Relaxed surfaces of Po3SeZn4 (I-42m)

Miller indices refer to the conventional cell with roughly a = 6.2 Å, c = 12.3 Å. A slab's termination, or an adsorbate's site, needn't be the most stable one. Unless it was free, the lattice is the bulk crystal's, which may come from another functional.

A (110) slab (9 Po, 3 Se and 12 Zn atoms), relaxed in r2SCAN with the first 8 atoms held:
24
Lattice="7.5323 0 0 -2.4925 7.1079 0 0 0 25.3506" pbc="T T F"
Se 0 0 11.507
Zn -0.018 2.488 11.507
Po 2.52 3.554 11.507
Zn 2.686 6.302 11.507
Zn -1.306 6.267 13.526
Po 3.766 0 13.685
Po -1.246 3.554 13.685
Zn 3.706 2.713 13.844
Po -2.338 6.998 6.955
Se 2.589 3.505 7.108
Zn 0.486 2.472 7.659
Zn 2.868 5.831 7.659
Zn 3.69 2.724 9.138
Po 3.736 0.016 9.339
Po 6.261 3.577 9.339
Zn -1.382 6.321 9.415
Po 7.471 0.043 15.766
Se 2.484 3.579 15.844
Zn 0.096 2.795 15.977
Zn 2.434 6.092 15.977
Zn 4.042 2.475 17.344
Zn -0.891 5.973 17.47
Po -1.179 3.465 18.284
Po 1.38 7.074 18.284

A (102) slab (15 Po, 5 Se and 20 Zn atoms), relaxed in r2SCAN:
40
Lattice="6.1612 0 0 0 17.4029 0 0 0 23.2762" pbc="T T F"
Po 0.106 4.444 7.036
Po 0.012 13.058 7.027
Po 0.007 17.299 7.034
Se 0.01 8.681 7.314
Zn 5.008 2.208 7.753
Zn 4.999 6.651 7.838
Zn 5.094 10.751 7.861
Zn 4.796 15.173 7.932
Zn 1.449 13.183 9.33
Zn 1.513 17.223 9.308
Po 2.94 2.167 9.435
Zn 1.313 8.716 9.374
Zn 1.256 4.346 9.502
Po 2.948 6.518 9.536
Po 2.95 10.895 9.454
Se 2.947 15.188 9.49
Zn 4.392 15.225 11.528
Po 6.077 17.383 11.547
Zn 4.62 2.298 11.575
Se 6.066 4.339 11.638
Po 6.071 13.04 11.638
Zn 4.62 6.38 11.702
Po 6.077 8.698 11.729
Zn 4.392 10.856 11.748
Po 2.948 2.16 13.74
Zn 1.256 4.332 13.775
Po 2.94 6.511 13.841
Se 2.947 10.893 13.786
Po 2.95 15.185 13.822
Zn 1.449 12.897 13.946
Zn 1.313 17.364 13.902
Zn 1.513 8.858 13.968
Zn 4.796 10.907 15.345
Zn 4.999 2.027 15.438
Zn 5.094 15.329 15.415
Zn 5.008 6.47 15.523
Se 0.01 17.4 15.962
Po 0.106 4.234 16.24
Po 0.007 8.782 16.242
Po 0.012 13.023 16.25

A (001) slab (9 Po, 3 Se and 12 Zn atoms), relaxed in r2SCAN with the first 14 atoms held:
24
Lattice="6.1612 0 0 0 6.1612 0 0 0 32.7334" pbc="T T F"
Po 3.081 0 11.676
Po 0 3.081 11.676
Zn 4.733 1.428 13.294
Zn 1.428 4.733 13.294
Se 0 0 14.749
Po 3.081 3.081 14.749
Zn 1.428 1.428 16.203
Zn 4.733 4.733 16.203
Po 3.081 0 17.821
Po 0 3.081 17.821
Zn 4.508 1.653 19.439
Zn 1.653 4.508 19.439
Po 0 0 20.893
Se 3.081 3.081 20.893
Po 5.986 0.176 8.401
Zn 1.61 4.552 8.453
Se 3.213 2.948 8.63
Zn 1.626 1.614 10.031
Zn 4.547 4.536 10.031
Zn 1.644 1.648 22.371
Zn 4.513 4.517 22.371
Po 3.324 0.231 24.049
Po 5.93 2.838 24.049
Zn 1.421 4.741 24.11

A (103) slab (18 Po, 6 Se and 24 Zn atoms), relaxed in r2SCAN with the first 18 atoms held:
48
Lattice="11.5176 0 0 3.2959 11.8735 0 0 0 24.5336" pbc="T T F"
Po 12.315 2.976 10.561
Po 13.963 8.913 10.561
Zn 3.368 3.744 10.994
Zn 5.016 9.681 10.994
Se 4.908 1.835 11.414
Se 6.556 7.771 11.414
Zn 7.211 2.677 11.834
Zn 8.859 8.614 11.834
Po 9.019 0.694 12.267
Po 10.667 6.63 12.267
Zn 11.47 1.729 12.824
Zn 13.118 7.665 12.824
Po 3.26 5.489 13.12
Po 4.908 11.426 13.12
Zn 4.156 0.562 13.416
Zn 5.804 6.498 13.416
Po 7.371 4.348 13.972
Po 9.019 10.285 13.972
Po 5.622 1.54 6.906
Se 9.742 0.301 8.026
Zn 7.907 1.846 8.05
Se 11.618 6.147 7.977
Po 4.128 4.966 8.621
Zn 10.687 8.093 8.689
Po 5.683 11.015 8.702
Zn 0.344 0.803 9.004
Zn 2.221 6.725 9.041
Zn 4.472 0.823 9.14
Po 8.202 4.11 9.638
Po 9.627 10.159 9.674
Zn 6.225 5.932 9.876
Zn 10.713 5.071 10.023
Zn 12.244 11.023 10.009
Zn 9.963 5.095 14.436
Zn 11.646 11.135 14.485
Se 13.295 9.248 14.711
Se 11.51 3.172 14.83
Zn 2.422 3.554 14.78
Zn 6.488 2.412 15.598
Zn 8.069 8.375 15.609
Zn 4.522 10.251 15.573
Po 5.543 7.754 15.835
Zn 11.684 8.051 15.789
Po 3.948 1.753 15.912
Zn 10.824 1.346 16.39
Po 8.221 0.753 16.743
Po 9.825 6.632 16.764
Po 4.144 11.641 17.739
